Relaxed surfaces of MnO (P63mc)

Miller indices refer to the conventional cell with roughly a = 3.4 Å, c = 5.4 Å. A slab's termination, or an adsorbate's site, needn't be the most stable one. Unless it was free, the lattice is the bulk crystal's, which may come from another functional.

A (10-10) slab with O added as an adsorbate (Mn16O17, net moment 1.9 μB), relaxed in r2SCAN+U with the first 10 atoms held:
33
Lattice="3.4118 5.4306 0 -3.4118 5.4306 0 0 0 23.9028" pbc="T T F"
O -0.009 2.058 5.968
O -0.007 7.482 5.973
Mn -0.007 0.175 6.252
Mn -0.007 5.6 6.257
Mn 1.699 2.71 6.75
Mn 1.697 8.143 6.755
O -1.714 4.769 6.91
O 1.703 4.768 6.904
O -1.707 7.46 8.763
O 1.704 7.46 8.765
Mn -1.714 5.427 8.898
Mn 1.71 5.426 8.895
Mn -0.009 2.692 9.673
Mn 0.006 8.095 9.707
O 0 4.748 9.767
O -0.003 10.151 9.769
O -0.059 2.01 11.608
Mn -3.383 5.387 11.722
Mn -0.023 5.386 11.729
O 0.034 7.443 11.673
Mn 1.679 2.749 12.382
O -1.701 4.619 12.576
O 1.708 4.776 12.62
Mn 1.717 8.013 12.718
O -1.866 7.263 14.209
Mn -1.725 5.208 14.56
Mn 1.748 5.303 14.641
O 1.843 7.396 14.805
O 0.008 4.316 15.166
O 0.011 9.853 15.252
Mn 0.31 2.567 15.412
Mn -0.125 7.961 15.514
O -1.876 7.763 16.587

A (10-10) slab with O2H added as an adsorbate (HMn16O18, net moment 1 μB), relaxed in r2SCAN+U with the first 10 atoms held:
35
Lattice="3.4118 5.4306 0 -3.4118 5.4306 0 0 0 23.9028" pbc="T T F"
O -0.009 2.058 5.968
O -0.007 7.482 5.973
Mn -0.007 0.175 6.252
Mn -0.007 5.6 6.257
Mn 1.699 2.71 6.75
Mn 1.697 8.143 6.755
O -1.714 4.769 6.91
O 1.703 4.768 6.904
O -1.707 7.46 8.763
O 1.704 7.46 8.765
Mn -1.699 5.429 8.89
Mn 1.711 5.426 8.892
Mn -0.005 2.667 9.693
Mn 0 8.132 9.658
O 0.004 4.723 9.758
O 0.009 10.186 9.786
O 0.012 7.465 11.608
O -0.045 2.022 11.663
Mn -3.369 5.396 11.748
Mn 0.005 5.412 11.696
Mn -1.707 8.127 12.474
O 1.711 4.732 12.569
Mn 1.666 8.141 12.586
O -1.66 4.742 12.656
O -1.684 7.435 14.432
Mn 1.736 5.287 14.554
O 1.569 7.363 14.564
Mn -1.593 5.342 14.69
Mn -0.048 2.542 15.143
O 0.055 9.895 15.172
O 0.095 4.443 15.388
Mn -0.088 8.069 15.429
O -0.584 6.813 16.701
H 0.424 5.279 16.774
O 0.515 6.14 17.282
